Relaxed point defects in HfInIrRu (F-43m)

Each is one defect in a periodic cell, named by the atoms that it adds and removes. Nearby atoms may have rearranged, and its site needn't be the most stable one. Unless it was free, the lattice is the bulk crystal's, which may come from another functional.

One interstitial H atom (HHf8In8Ir8Ru8), relaxed in r2SCAN with the lattice free:
33
Lattice="6.4296 0 -6.4296 0.0065 -6.4739 6.4361 -6.4426 0 -6.4426" pbc="T T T"
Hf -0.034 -3.197 -9.639
Ru -1.651 -1.594 -8.029
Ir 1.579 -1.584 -8.026
Hf -0.043 -6.447 -6.403
Hf -3.241 -3.231 -6.416
In -0.035 -3.2 -6.411
Hf 3.192 -3.197 -6.413
Ru -1.636 -4.848 -4.811
Ir 1.583 -4.831 -4.818
Ru -4.854 -1.594 -4.827
Ir -1.636 -1.606 -4.811
Ru 1.582 -1.594 -4.795
Ir 4.801 -1.579 -4.804
Hf -3.228 -6.447 -3.219
In -0.019 -6.449 -3.194
Hf 3.186 -6.448 -3.19
In -3.236 -3.2 -3.21
Hf -0.03 -3.231 -3.206
In 3.204 -3.226 -3.208
H -4.85 -6.454 -1.596
Ir -1.642 -4.831 -1.592
Ru 1.586 -4.836 -1.59
Ir 4.814 -4.831 -1.587
Ru -4.85 -4.745 -1.596
Ir 1.586 -1.692 -1.59
Ru -1.62 -1.594 -1.593
Hf -0.014 -6.448 0.01
In 3.191 -6.449 0.015
In -0.033 -3.226 0.029
In -3.201 -6.447 0.054
Ru -1.629 -4.82 1.625
Ir 1.588 -4.831 1.639
In -0.058 -6.447 3.197
